Relaxed structures: amorphous SiO2/HfO2 with an oxide layer of 75% Ba and 25% Nd

Each slab has the added oxide between SiO2 below and HfO2 above. Learned potentials melted, quenched and relaxed it. DFT then relaxed only its middle, for up to 12 steps.

A slab (Ba6Hf24Nd2O105Si24), relaxed in r2SCAN:
161
Lattice="10.5 0 0 0 10.5 0 0 0 30" pbc="T T F"
O 6.786 10.088 5.406
O 1.712 0.873 5.534
O 9.535 0.22 5.611
O 4.285 0.281 5.599
O 4.627 8.132 5.665
O 4.343 5.45 5.912
O 7.779 2.079 5.965
O 3.583 2.873 5.958
O 2.183 6.984 5.98
Si 5.308 9.598 6.016
Si 8.001 0.454 6.144
Si 3.167 1.306 6.167
Si 0.483 0.132 6.346
O 9.868 6.897 6.29
Si 3.774 6.914 6.377
O 8.024 4.979 6.557
O 0.832 9.074 6.619
Si 4.42 4.039 6.74
Si 0.841 7.464 6.768
Si 7.532 3.424 6.889
O 5.934 3.531 6.947
Si 8.569 6.41 7.179
O 7.524 7.674 7.421
O 5.565 9.463 7.613
O 7.997 10.326 7.673
O 0.487 0.898 7.792
O 3.092 1.121 7.772
O 3.866 6.94 8.021
O 8.294 2.97 8.24
Si 7.041 9.083 8.175
O 3.903 4.361 8.255
O 1.005 6.893 8.292
Si 1.804 0.98 8.737
O 9.058 6.115 8.69
Si 3.947 5.738 9.128
Si 10.351 6.798 9.458
O 2.151 10.14 9.561
O 1.677 2.196 9.783
Si 8.502 3.08 9.828
O 6.791 8.925 9.765
O 5.292 5.507 10.018
O 10.013 3.55 10.092
O 2.705 5.731 10.064
O 10.189 8.256 10.192
O 7.438 4.102 10.497
O 8.365 1.637 10.566
O 0.257 5.882 10.691
O 4.183 8.954 10.84
Si 0.763 2.918 10.896
Si 5.951 4.423 11.034
Si 5.803 9.149 11.044
Si 2.862 9.929 11.004
Si 1.723 5.615 11.32
O 5.263 2.953 11.383
O 5.978 0.194 11.574
O 3.47 0.842 11.611
O 1.622 4.006 11.732
Si 0.037 8.859 11.687
O 9.478 10.086 11.834
Si 9.116 1.149 11.925
O 1.592 9.388 11.872
O 0.124 1.882 11.992
Si 4.95 1.428 12.058
O 6.334 8.082 12.165
O 6.047 5.298 12.427
O 2.162 6.592 12.43
O 10.203 7.901 12.92
Si 6.545 6.746 13.126
O 8.387 1.545 13.288
O 8.126 6.43 13.388
O 5.152 1.552 13.634
Si 9.491 7.067 14.13
Ba 6.763 3.431 14.381
O 5.764 6.984 14.482
Ba 2.665 5.9 14.582
Ba 6.55 10.056 14.656
O 10.441 5.931 14.759
Ba 0.058 1.649 14.881
O 8.994 8.06 15.339
O 4.401 4.225 15.714
O 8.431 0.518 16.108
O 3.199 7.734 16.134
O 9.007 3.25 16.22
O 1.31 10.138 16.354
O 6.164 2.135 16.686
Ba 5.33 6.689 16.992
Nd 9.722 9.352 17.102
Hf 4.42 3.042 17.178
Ba 9.887 5.479 17.22
Hf 8.058 1.992 17.412
Hf 2.652 9.055 17.382
O 4.915 9.491 17.492
O 2.501 2.971 17.921
O 0.9 8.032 18.077
O 9.865 1.044 18.347
O 7.942 8.275 18.337
O 5.074 4.383 18.43
O 2.462 0.427 18.853
O 7.947 3.803 18.853
O 7.375 0.619 18.963
O 3.165 7.589 19.018
Hf 6.227 9.446 18.954
Hf 1.004 1.966 19.075
O 0.418 3.956 19.244
O 6.056 7.49 19.663
Nd 2.917 4.271 20.035
O 9.845 6.385 19.958
O 4.707 2.385 20.135
Hf 1.023 7.778 20.053
Hf 6.127 3.992 20.175
O 9.858 9.127 20.196
Hf 8.187 7.517 20.261
Hf 8.843 0.408 20.389
Hf 9.199 3.985 20.448
O 4.778 9.589 20.388
Hf 3.586 0.694 20.473
O 9.975 2.082 20.633
Hf 4.246 7.456 20.622
O 4.772 5.487 20.736
O 2.097 2.19 20.843
O 7.512 5.546 20.865
O 2.036 6.168 20.922
O 7.423 9.382 20.925
O 7.43 2.59 20.974
O 2.135 9.229 20.969
O 3.385 0.584 22.546
O 8.634 0.582 22.544
O 3.385 4.087 22.547
O 8.636 4.083 22.543
O 3.386 7.586 22.546
O 8.635 7.582 22.544
O 0.857 0.585 22.741
O 6.106 0.583 22.739
O 0.857 4.083 22.742
O 6.108 4.082 22.741
O 0.857 7.585 22.741
O 6.106 7.583 22.739
Hf 1.969 2.334 23.03
Hf 7.219 2.333 23.026
Hf 1.97 5.836 23.03
Hf 7.221 5.833 23.026
Hf 1.971 9.335 23.029
Hf 7.219 9.334 23.026
Hf 4.634 0.582 24.131
Hf 9.884 0.582 24.13
Hf 4.635 4.083 24.131
Hf 9.883 4.082 24.13
Hf 4.633 7.582 24.13
Hf 9.882 7.582 24.129
O 3.336 2.336 24.504
O 8.585 2.336 24.501
O 3.336 5.84 24.506
O 8.586 5.835 24.502
O 3.337 9.336 24.505
O 5.779 9.332 24.55
O 8.586 9.334 24.502
O 0.528 2.332 24.554
O 5.778 2.333 24.552
O 0.527 5.833 24.552
O 5.778 5.832 24.552
O 0.528 9.333 24.554

A slab (Ba6Hf24Nd2O105Si24), relaxed in r2SCAN:
161
Lattice="10.5 0 0 0 10.5 0 0 0 29" pbc="T T F"
O 10.209 9.089 5.024
O 7.659 10.104 5.014
O 9.969 1.146 5.112
O 5.818 1.536 5.129
O 5.078 9.391 5.089
O 4.571 6.675 5.205
O 2.568 8.235 5.224
O 1.618 2.688 5.375
Si 9.177 10.267 5.545
Si 6.171 0 5.59
O 4.926 4.071 5.576
O 2.42 5.132 5.616
Si 4.148 8.184 5.678
Si 1.2 8.951 5.738
O 7.561 3.459 5.764
O 1.77 10.483 5.75
Si 0.911 1.338 5.88
Si 6.017 2.934 5.968
Si 4.015 5.354 5.993
Si 1.333 4.062 6.209
O 10.188 4.301 6.216
Si 8.727 3.839 6.853
O 0.701 8.116 7.042
O 6.209 0.022 7.22
O 9.097 10.41 7.184
O 4.386 8.223 7.301
O 0.667 1.459 7.48
O 5.759 2.565 7.539
O 4.184 5.686 7.602
O 1.819 3.884 7.731
O 8.077 5.046 7.714
O 8.884 2.545 7.826
Si 9.695 1.157 8.07
Si 5.887 1.155 8.33
Si 4.749 7.035 8.361
O 6.361 6.863 8.572
Si 0.97 7.788 8.577
O 1.048 6.209 8.761
O 4.433 0.696 8.873
O 2.317 8.584 9.006
Si 1.672 4.715 9.118
Si 7.51 5.71 9.101
Ba 7.551 8.993 9.448
O 6.934 1.209 9.527
O 10.398 8.594 9.51
O 9.736 0.592 9.59
O 0.457 3.983 9.921
O 4.353 7.422 9.896
O 2.981 4.816 9.992
O 8.466 6.627 9.964
O 6.918 4.507 10.064
O 2.382 1.544 10.347
Si 3.814 0.805 10.369
Si 3.075 8.351 10.422
Si 10.21 9.846 10.6
O 3.692 9.766 10.945
Si 6.466 1.225 11.151
O 4.893 1.689 11.206
Si 0.113 3.798 11.485
Si 7.486 4.033 11.535
O 2.22 7.525 11.488
O 9.085 9.26 11.539
O 0.965 10.272 11.523
O 9.082 4.287 11.646
O 6.607 10.238 11.602
Si 1.581 1.298 11.781
O 7.282 2.446 11.8
O 0.267 2.251 11.892
Nd 3.143 5.483 12.128
Ba 9.732 6.889 12.261
O 0.967 4.759 12.467
O 6.814 4.905 12.692
O 2.569 1.427 12.999
Ba 6.179 8.374 13.271
O 4.169 6.808 13.509
O 7.967 6.656 14.232
Si 7.296 5.171 14.345
Ba 2.354 9.634 14.401
O 8.29 4.082 14.93
O 5.135 10.202 14.87
Ba 4.584 2.396 15.008
O 5.828 5.042 15.015
Ba 0.275 3.678 15.428
Hf 4.196 6.205 15.465
O 3.007 4.565 15.583
O 2.589 1.018 15.822
O 2.772 7.611 15.822
O 5.713 7.851 15.903
Si 5.333 9.393 16.236
O 9.366 5.661 17.3
Nd 8.028 7.634 17.285
O 4.085 9.515 17.297
O 6.527 9.893 17.281
O 9.206 9.769 17.389
O 9.276 2.483 17.453
O 3.999 2.598 17.529
O 6.725 2.485 17.556
O 1.451 2.7 17.589
O 6.725 5.762 17.615
O 4.061 6.062 17.551
O 1.531 9.529 17.635
O 1.522 5.998 17.666
Hf 2.682 0.894 17.763
Hf 8.015 4.199 17.892
Hf 2.822 4.324 17.901
Hf 2.664 7.772 17.866
Hf 8.093 0.85 17.966
O 9.511 7.735 19.041
Hf 0.057 9.51 19.043
Hf 0.124 2.544 19.136
Hf 5.358 2.533 19.088
Hf 0.067 5.991 19.061
Hf 5.432 6.069 19.109
O 4.232 0.741 19.215
Hf 5.363 9.532 19.162
O 4.256 4.315 19.343
O 4.183 7.858 19.276
O 9.445 0.803 19.428
O 9.426 4.236 19.384
O 6.715 7.853 19.412
O 1.458 0.85 19.496
O 6.77 0.723 19.551
O 6.769 4.201 19.574
O 1.509 4.265 19.565
O 1.445 7.782 19.562
O 0.341 2.527 21.211
O 5.592 2.53 21.215
O 0.346 6.03 21.213
O 5.595 6.028 21.214
O 0.344 9.532 21.213
O 5.595 9.531 21.215
O 2.87 2.529 21.413
O 8.12 2.528 21.41
O 2.873 6.027 21.411
O 8.123 6.029 21.408
O 2.873 9.529 21.411
O 8.121 9.529 21.417
Hf 1.759 0.778 21.696
Hf 7.009 0.778 21.7
Hf 1.759 4.279 21.698
Hf 7.008 4.278 21.697
Hf 1.761 7.778 21.697
Hf 7.01 7.778 21.699
Hf 4.344 2.528 22.802
Hf 9.596 2.527 22.798
Hf 4.347 6.027 22.801
Hf 9.595 6.027 22.799
Hf 4.346 9.529 22.8
Hf 9.599 9.527 22.802
O 0.394 0.779 23.17
O 3.201 0.779 23.224
O 5.643 0.78 23.173
O 8.453 0.78 23.226
O 0.391 4.278 23.168
O 3.2 4.279 23.226
O 5.642 4.277 23.171
O 8.451 4.279 23.221
O 0.393 7.78 23.169
O 3.203 7.779 23.223
O 5.643 7.777 23.171
O 8.452 7.776 23.225

A slab (Ba6Hf24Nd2O105Si24), relaxed in r2SCAN:
161
Lattice="10.5 0 0 0 10.5 0 0 0 30" pbc="T T F"
O 7.376 3.233 5.118
O 6.539 0.26 5.526
Si 7.037 1.801 5.903
O 9.09 5.178 6.018
O 6.461 5.6 6.072
Si 7.638 4.477 6.159
O 8.537 1.467 6.431
O 4.227 7.091 6.532
O 10.352 9.984 6.488
O 5.668 2.308 6.643
O 6.605 8.215 6.591
O 0.634 2.072 6.712
O 10.481 7.232 6.746
Si 6.073 9.755 6.743
Si 5.798 6.813 6.901
O 4.453 9.65 6.88
Si 9.944 0.983 7.018
O 2.06 8.692 7.013
O 3.15 3.108 7.108
O 0.946 4.693 7.12
Si 10.15 5.696 7.144
Si 3.575 8.362 7.35
Si 0.469 8.68 7.264
Si 1.544 3.213 7.449
O 7.687 3.846 7.657
Si 4.573 2.698 7.769
O 6.627 10.364 8.159
O 5.784 6.479 8.509
O 9.738 0.863 8.618
O 9.519 5.755 8.637
O 4.537 1.378 8.725
O 5.279 3.87 8.684
O 0.088 8.867 8.846
O 3.736 7.984 8.939
O 1.504 2.949 9.037
Si 6.876 3.673 9.042
Si 5.978 0.838 9.29
O 6.986 2.099 9.504
Si 9.822 10.07 9.623
Si 5.038 7.224 9.758
O 7.709 4.535 10.14
Si 9.103 5.375 10.132
O 8.432 9.438 10.117
O 6.352 7.931 10.465
Si 1.235 3.476 10.573
O 5.431 0.212 10.7
O 10.428 4.534 10.694
O 8.843 6.808 10.844
O 4.196 6.584 10.899
O 0.283 10.267 10.883
Ba 1.846 7.339 11.041
Si 7.868 8.181 11.026
O 2.526 4.217 11.212
O 0.949 2.192 11.51
O 2.745 0.066 11.585
Si 1.224 0.611 11.915
Si 4.311 0.58 11.88
O 4.055 2.162 11.972
Si 3.756 3.728 12.31
O 5.072 4.538 12.363
O 7.905 8.512 12.564
Ba 5.434 6.85 13.208
O 2.753 7.9 13.157
O 4.903 10.385 13.19
O 0.592 0.426 13.361
O 2.921 3.814 13.769
Nd 9.069 9.734 14.246
O 0.662 6.921 14.439
Ba 0.438 2.825 14.642
Si 2.241 7.495 14.602
Si 5.504 10.133 14.723
O 7.069 0.107 14.837
O 3.156 6.191 15.066
O 5.463 8.559 15.1
Si 3.473 4.579 15.16
O 5.007 4.44 15.487
O 8.949 7.857 15.576
Si 10.099 6.73 15.679
O 4.614 0.457 15.79
O 9.506 5.205 15.792
O 2.334 8.523 15.824
O 9.836 0.524 15.984
O 2.437 4.053 16.301
Ba 5.689 2.571 16.995
O 0.226 2.891 17.106
O 0.434 6.932 17.07
Ba 6.83 8.325 17.163
O 8.293 2.808 17.296
Nd 2.984 10.158 17.299
Hf 9.523 1.236 17.732
Hf 9.388 4.434 17.697
O 3.406 1.757 17.806
Ba 2.915 6.612 17.965
Hf 2.11 3.104 18.124
O 8.627 6.512 18.407
O 8.943 9.604 18.435
O 4.643 9.251 18.609
O 0.849 1.212 18.735
O 0.66 4.629 18.742
Hf 10.187 7.948 18.654
O 3.957 4.379 18.768
O 1.362 9.084 18.968
O 8.142 4.353 19.47
O 8.234 1.264 19.6
O 0.998 6.822 19.969
O 6.745 8.09 20.088
O 2.228 2.993 20.274
Hf 8.014 6.326 20.367
O 9.278 8.038 20.52
Hf 5.026 9.046 20.519
Hf 8.215 9.822 20.463
O 5.994 2.828 20.622
Hf 4.616 4.236 20.632
Hf 1.018 1.419 20.678
Hf 0.963 4.743 20.701
O 3.438 7.87 20.736
Hf 7.994 2.879 20.763
O 10.125 2.894 20.897
Hf 1.659 8.527 20.884
O 6.202 5.523 21.1
O 2.533 0.027 21.158
O 9.969 0.076 21.229
O 6.357 10.46 21.172
O 2.856 5.275 21.258
O 9.648 5.503 21.282
O 1.06 4.044 22.825
O 4.554 4.045 22.824
O 8.057 4.049 22.819
O 1.054 9.295 22.822
O 4.563 9.296 22.82
O 8.053 9.297 22.822
O 1.056 1.32 23.022
O 4.559 1.32 23.015
O 8.057 1.325 23.006
O 1.059 6.57 23.017
O 4.557 6.572 23.014
O 8.056 6.573 23.015
Hf 2.806 0.208 23.305
Hf 6.309 0.205 23.304
Hf 9.804 0.207 23.306
Hf 2.808 5.455 23.31
Hf 6.306 5.457 23.305
Hf 9.806 5.459 23.305
Hf 1.057 2.793 24.409
Hf 4.559 2.79 24.407
Hf 8.057 2.792 24.401
Hf 1.057 8.041 24.405
Hf 4.558 8.041 24.405
Hf 8.056 8.042 24.406
O 2.808 1.642 24.833
O 6.311 1.64 24.83
O 9.802 1.644 24.832
O 2.806 4.083 24.783
O 6.305 4.082 24.775
O 9.805 4.085 24.776
O 2.808 6.894 24.833
O 6.305 6.891 24.832
O 9.806 6.893 24.831
O 2.807 9.335 24.774
O 6.306 9.334 24.78
O 9.802 9.335 24.777

A slab (Ba6Hf24Nd2O105Si24), relaxed in r2SCAN:
161
Lattice="10.5 0 0 0 10.5 0 0 0 30" pbc="T T F"
O 6.931 1.698 5.346
O 6.355 4.455 5.575
O 7.755 9.486 5.57
O 8.863 3.273 5.695
O 6.727 7.056 5.845
O 9.401 7.14 5.933
Si 7.271 3.165 5.99
Si 6.895 0.259 6.147
O 5.298 10.439 6.149
O 0.881 2.665 6.183
Si 8.002 7.991 6.231
O 4.234 6.1 6.26
Si 5.842 5.8 6.39
O 1.516 6.285 6.398
O 3.029 1.208 6.767
Si 10.006 3.238 6.832
O 3.01 3.944 6.79
Si 10.464 6.344 6.939
Si 2.876 5.554 6.983
Si 2.219 2.569 7.101
O 10.113 4.796 7.278
Si 4.367 0.51 7.353
O 7.133 3.147 7.602
O 7.339 0.576 7.706
O 8.03 8.326 7.816
O 6.109 5.636 7.978
O 9.803 2.257 8.15
O 5.075 1.674 8.255
O 4.183 9.731 8.315
O 10.271 7.116 8.363
Si 6.678 1.872 8.473
O 2.779 5.827 8.583
O 1.797 2.549 8.681
Si 8.895 7.682 9.021
O 5.771 7.908 9.182
Si 6.408 6.444 9.344
Si 0.335 2.425 9.38
O 8.007 6.474 9.613
Si 4.567 8.863 9.665
O 7.19 1.821 9.968
Si 2.656 6.382 10.104
O 3.342 7.876 10.146
O 9.218 8.797 10.142
O 10.173 3.703 10.153
O 0.424 1.253 10.481
O 5.843 5.818 10.706
O 1.193 6.41 10.786
O 5.163 3.28 10.855
O 3.377 5.261 11.027
O 5.165 9.681 10.955
Si 6.529 2.519 11.262
Si 4.845 4.767 11.445
Si 9.264 3.84 11.475
O 7.645 3.663 11.62
Si 9.177 8.907 11.77
Si 0.076 1.241 12.065
O 9.594 5.302 12.051
Si 0.393 6.359 12.213
O 6.207 1.332 12.307
O 9.723 10.397 12.321
Si 5.176 0.025 12.386
O 3.626 0.532 12.414
O 10.265 7.846 12.351
O 9.711 2.588 12.453
O 7.766 8.737 12.451
O 1.32 1.452 13.045
O 5.111 4.812 13.005
Si 2.547 0.509 13.636
O 1.079 5.909 13.573
Ba 6.041 7.164 13.61
O 5.516 9.821 13.809
O 1.864 9.661 14.133
Ba 9.474 4.533 14.728
O 8.318 6.987 14.829
Ba 8.333 9.729 14.757
O 3.196 1.336 14.895
Ba 4.059 3.73 14.982
O 4.101 6.593 15.65
Ba 1.631 7.591 15.582
O 5.942 2.237 16.115
Nd 4.953 0.115 16.154
Ba 1.004 0.819 16.358
O 0.071 3.189 16.393
Hf 8.169 7.076 16.75
O 6.387 5.903 16.822
O 9.749 8.558 16.803
O 6.752 8.807 16.755
O 3.044 9.522 16.833
Si 4.806 6.263 17.038
O 8.996 5.286 17.302
O 4.245 4.814 17.627
Nd 6.498 3.563 17.952
Hf 10.187 3.789 18.252
O 4.617 7.342 18.298
O 1.437 2.383 18.533
O 8.524 2.582 18.47
O 1.429 4.961 18.47
O 8.371 10.283 18.539
O 4.548 2.367 18.551
O 1.355 7.705 18.576
O 4.946 10.115 18.553
O 1.18 10.207 18.606
O 8.256 7.656 18.784
Hf 2.984 9.12 18.778
Hf 10.043 9 18.897
Hf 6.712 9.152 18.889
Hf 2.994 3.683 18.952
O 6.525 5.341 19.767
O 9.914 5.24 19.942
Hf 1.295 6.336 20.018
Hf 4.885 1.146 20.126
Hf 8.367 1.297 20.076
O 3.072 0.07 20.222
Hf 1.235 1.136 20.162
Hf 8.272 6.269 20.218
Hf 4.821 6.441 20.189
O 3.193 5.239 20.257
O 6.645 0.052 20.352
O 10.014 10.491 20.396
O 6.56 2.531 20.494
O 10.133 2.542 20.535
O 3.152 7.792 20.516
O 6.426 7.833 20.548
O 3.027 2.567 20.636
O 10.107 7.723 20.555
O 1.321 1.404 22.224
O 4.823 1.405 22.223
O 8.319 1.399 22.221
O 8.324 6.648 22.22
O 1.315 6.653 22.222
O 4.821 6.655 22.219
O 1.321 3.93 22.412
O 4.82 3.931 22.41
O 8.32 3.924 22.416
O 1.321 9.18 22.413
O 4.82 9.181 22.411
O 8.322 9.176 22.413
Hf 3.07 2.814 22.705
Hf 6.569 2.812 22.706
Hf 10.071 2.811 22.704
Hf 3.069 8.065 22.702
Hf 6.57 8.063 22.7
Hf 10.07 8.059 22.706
Hf 1.321 0.146 23.805
Hf 4.822 0.148 23.804
Hf 8.321 0.145 23.804
Hf 1.32 5.397 23.804
Hf 4.821 5.398 23.801
Hf 8.321 5.396 23.804
O 3.071 1.439 24.175
O 6.571 1.438 24.18
O 10.068 1.436 24.176
O 3.071 4.248 24.23
O 6.567 4.249 24.23
O 10.072 4.246 24.23
O 3.069 6.689 24.172
O 6.57 6.69 24.172
O 10.068 6.687 24.18
O 3.072 9.497 24.232
O 6.569 9.497 24.227
O 10.071 9.496 24.232

A slab (Ba6Hf24Nd2O105Si24), relaxed in r2SCAN:
161
Lattice="10.5 0 0 0 10.5 0 0 0 30" pbc="T T F"
O 0.493 5.216 5.274
O 2.573 7.153 5.462
O 10.473 7.84 5.717
O 10.097 2.412 5.877
Si 1.056 6.641 5.899
O 5.292 7.533 5.981
O 3.752 9.564 6.014
O 7.954 8.522 6.127
Si 0.107 3.94 6.266
O 7.368 5.939 6.341
Si 3.743 7.962 6.314
O 5.491 1.182 6.48
Si 6.806 7.455 6.597
O 10.063 10.273 6.604
Si 9.496 8.738 6.669
O 2.925 1.389 6.753
Si 4.159 0.345 6.906
O 8.011 1.134 7.014
Si 9.605 1.288 6.986
O 1.523 3.655 6.97
O 6.892 3.44 7.134
O 9.396 4.462 7.204
Si 6.64 1.864 7.411
Si 7.82 4.749 7.367
O 1.114 6.364 7.491
Si 2.595 2.684 7.643
O 3.295 7.754 7.878
O 3.906 3.559 7.963
O 6.683 7.696 8.209
O 9.544 8.254 8.23
O 5.128 5.672 8.431
O 4.412 10.347 8.442
O 10.08 1.79 8.48
Si 2.109 6.927 8.623
O 7.615 5.301 8.885
O 6.284 1.548 8.977
O 2.072 2.208 9.079
Si 4.027 4.717 9.083
Si 6.416 6.373 9.093
O 2.699 5.61 9.351
O 1.359 7.989 9.594
Si 5.256 0.467 9.657
Si 0.553 2.33 9.683
Si 10.21 7.813 9.673
O 0.243 3.859 10.055
O 10.064 6.288 10.157
O 6.367 9.974 10.355
O 4.572 4.324 10.563
O 4.134 0.752 10.749
O 6.113 6.499 10.697
O 9.664 8.734 10.861
O 0.475 1.507 11.076
Si 0.019 5.059 11.148
O 6.603 1.889 11.63
Si 5.169 5.504 11.602
Si 6.812 0.307 11.693
O 1.427 5.301 11.968
O 8.365 0.095 12.053
O 3.888 6.377 12.086
O 9.405 4.714 12.221
Ba 3.352 9.109 12.267
Si 9.412 9.404 12.299
Ba 3.975 2.473 12.402
Si 0.436 1.3 12.714
O 5.806 4.684 12.806
O 0.279 10.134 12.816
O 5.829 10.084 12.808
Nd 7.795 3.333 12.965
Si 2.538 5.955 13.029
O 1.845 1.538 13.432
O 8.814 8.455 13.444
O 9.78 2.102 13.498
O 2.073 7.336 13.638
O 2.993 4.755 14.048
O 6.116 1.734 14.31
Si 5.758 0.144 14.361
O 4.314 10.185 14.898
Ba 0.486 4.108 15.04
Si 8.413 8.816 15.01
O 7.048 9.843 15.089
O 7.561 4.25 15.217
Nd 5.107 4.059 15.34
O 7.911 7.409 15.622
Ba 1.558 10.484 15.654
O 9.567 9.616 15.759
Ba 8.218 1.588 16.222
O 0.267 2.175 16.636
Hf 7.703 5.733 16.645
O 5.596 5.677 16.723
O 5.214 2.413 16.783
O 9.602 5.266 17.203
Ba 5.711 9.143 17.467
O 6.991 0.868 18.295
O 7.11 6.936 18.3
O 1.587 0.374 18.42
O 7.01 4.085 18.388
O 1.237 4.05 18.546
O 1.507 7.514 18.482
O 9.589 0.363 18.627
Hf 0.392 2.094 18.613
Hf 5.462 2.211 18.707
O 4.209 4.051 18.692
O 9.557 7.691 18.695
O 4.37 0.451 18.807
Hf 0.232 5.884 18.779
O 4.359 7.441 18.8
Hf 5.468 5.713 18.881
Hf 0.348 9.234 19.081
Hf 8.042 0.517 19.97
Hf 8.051 7.48 20.042
O 7.08 9.232 20.038
Hf 2.907 0.634 20.065
O 9.451 2.512 20.099
Hf 2.788 4.002 20.102
Hf 2.857 7.324 20.066
O 1.698 2.218 20.234
Hf 7.927 3.971 20.179
O 6.887 2.258 20.416
O 9.451 5.613 20.355
O 1.662 5.747 20.356
O 2.099 9.234 20.363
O 6.846 5.749 20.479
O 4.195 2.304 20.57
O 4.183 5.698 20.619
O 9.665 9.287 20.66
O 3.163 0.505 22.216
O 8.414 0.502 22.212
O 3.163 4.009 22.218
O 8.415 4.003 22.208
O 3.163 7.505 22.218
O 8.412 7.503 22.209
O 0.443 0.502 22.415
O 5.693 0.501 22.402
O 0.444 4 22.412
O 5.693 4.002 22.403
O 0.443 7.503 22.413
O 5.69 7.499 22.41
Hf 4.578 2.251 22.693
Hf 9.831 2.251 22.697
Hf 4.576 5.749 22.701
Hf 9.831 5.751 22.694
Hf 4.578 9.251 22.696
Hf 9.83 9.251 22.697
Hf 1.917 0.501 23.803
Hf 7.164 0.499 23.794
Hf 1.916 4.001 23.804
Hf 7.166 3.999 23.793
Hf 1.916 7.502 23.805
Hf 7.167 7.498 23.795
O 6.02 2.249 24.217
O 0.771 2.252 24.229
O 3.213 2.255 24.17
O 8.461 2.254 24.168
O 6.021 5.747 24.223
O 8.462 5.749 24.165
O 0.77 5.752 24.224
O 3.213 5.752 24.18
O 8.463 9.248 24.168
O 0.772 9.252 24.228
O 3.215 9.254 24.174
O 6.021 9.252 24.218

A slab (Ba6Hf24Nd2O105Si24), relaxed in r2SCAN:
161
Lattice="10.5 0 0 0 10.5 0 0 0 30" pbc="T T F"
O 1.396 0.926 5.412
O 4.021 1.155 5.454
O 2.792 8.955 5.459
O 6.609 2.054 5.607
O 0.823 3.657 5.717
Si 2.76 0.124 5.872
O 9.337 1.757 5.859
O 4.261 6.503 5.909
O 4.731 3.863 5.982
Si 0.438 2.083 6.102
Si 5.057 2.26 6.14
O 1.676 6.366 6.306
Si 2.963 7.455 6.29
O 9.622 5.495 6.519
Si 7.914 2.068 6.612
Si 0.707 5.04 6.656
Si 5.08 5.308 6.707
O 6.716 5.609 6.72
O 8.079 3.522 7.317
Si 8.201 5.135 7.289
O 2.84 0.066 7.491
O 0.707 1.94 7.684
O 7.493 1.018 7.803
O 5.08 1.998 7.753
O 3.342 8.028 7.767
O 5.368 9.921 8.066
O 1.086 4.467 8.168
O 4.499 5.243 8.236
Si 3.788 9.513 8.26
Si 6.01 0.874 8.482
O 8.447 5.785 8.746
Si 0.792 3.009 8.887
O 2.092 2.551 9.746
O 10.046 3.128 9.835
Si 4.91 5.613 9.797
O 3.413 9.36 9.797
O 6.287 6.553 9.854
Si 7.946 6.632 10.044
O 6.157 0.937 10.09
O 0.669 9.52 10.119
O 8.49 10.358 10.229
O 8.916 7.932 10.3
O 5.119 4.149 10.578
Ba 7.835 3.217 10.736
O 3.761 6.327 10.706
Si 9.658 9.36 10.745
Si 2.184 9.539 10.815
Si 7.184 0.166 11.184
Si 2.058 2.014 11.242
O 2.683 0.543 11.331
O 8.212 5.761 11.374
O 6.49 9.302 11.763
O 0.648 1.777 12.026
O 2.944 3.113 12.082
Si 4.528 3.7 12.094
O 2.254 8.575 12.052
O 7.615 1.195 12.276
O 9.908 9.811 12.335
Si 3.716 6.471 12.362
O 5.353 2.588 12.825
O 4.717 7.686 12.786
O 4.542 5.11 12.904
Si 8.431 6.136 13.002
Si 6.161 8.347 13.058
Si 0.069 0.651 13.151
Ba 0.467 4.282 13.242
O 2.343 6.228 13.154
O 9.893 6.753 13.207
O 7.267 7.231 13.326
Ba 3.967 0.424 13.646
O 8.323 4.676 13.632
Nd 1.138 8.064 13.988
O 1.266 10.459 14
O 9.794 1.596 14.165
O 5.968 9.325 14.341
Ba 7.403 2.446 14.565
O 3.107 7.971 15.308
O 0.614 4.346 15.698
Ba 3.715 5.375 15.921
Si 6.412 9.86 15.876
O 5.797 0.865 15.954
O 7.989 9.802 15.962
O 3.247 0.565 16.117
Ba 0.722 1.302 16.42
O 9.401 6.772 16.591
O 5.63 3.574 16.68
Hf 3.33 9.173 16.807
O 8.316 3.5 16.932
Hf 9.786 4.948 16.935
O 5.516 8.93 16.92
O 2.836 3.047 17.09
O 1.401 9.032 17.201
Hf 4.506 1.883 17.349
Si 6.894 3.586 17.768
Nd 8.815 8.692 17.805
O 4.042 0.198 18.535
O 3.426 5.476 18.546
O 6.477 2.239 18.599
O 0.435 4.773 18.606
O 6.999 4.931 18.618
O 3.491 8.24 18.734
O 7.137 10.214 18.784
O 10.472 10.364 18.754
Hf 2.361 3.826 18.934
O 7.133 7.635 18.949
Hf 5.561 9.003 19.134
Hf 1.394 8.821 19.232
O 10.276 7.612 19.263
O 4.037 2.68 19.38
O 1.602 2.091 19.802
O 8.892 2.251 19.967
Hf 7.29 1.062 20.194
Hf 6.916 6.094 20.235
Hf 3.459 1.039 20.302
Hf 10.386 1.077 20.319
Hf 0.211 5.995 20.306
Hf 3.655 6.474 20.292
O 1.841 7.355 20.575
O 5.292 7.615 20.567
O 1.874 10.202 20.714
O 5.327 10.498 20.725
O 1.956 4.846 20.761
O 5.248 5.082 20.802
O 8.824 5.393 20.757
O 8.804 10.31 20.863
O 0.079 0.983 22.423
O 3.589 0.983 22.425
O 7.079 0.983 22.426
O 0.084 6.234 22.422
O 3.587 6.232 22.424
O 7.081 6.234 22.424
O 0.084 3.703 22.612
O 3.586 3.702 22.614
O 7.088 3.703 22.616
O 0.08 8.954 22.626
O 3.583 8.953 22.623
O 7.078 8.952 22.625
Hf 1.835 4.817 22.901
Hf 5.336 4.82 22.901
Hf 8.835 4.818 22.902
Hf 1.831 10.065 22.907
Hf 5.331 10.07 22.912
Hf 8.828 10.066 22.909
Hf 0.082 2.23 24.006
Hf 3.583 2.231 24.008
Hf 7.083 2.232 24.009
Hf 0.08 7.477 24.012
Hf 3.582 7.478 24.012
Hf 7.078 7.477 24.013
O 1.832 0.931 24.379
O 5.332 0.935 24.388
O 8.829 0.932 24.382
O 1.832 3.373 24.425
O 5.334 3.377 24.427
O 8.836 3.375 24.431
O 1.831 6.178 24.378
O 5.332 6.18 24.383
O 8.832 6.18 24.38
O 1.831 8.621 24.435
O 5.329 8.624 24.441
O 8.827 8.621 24.436
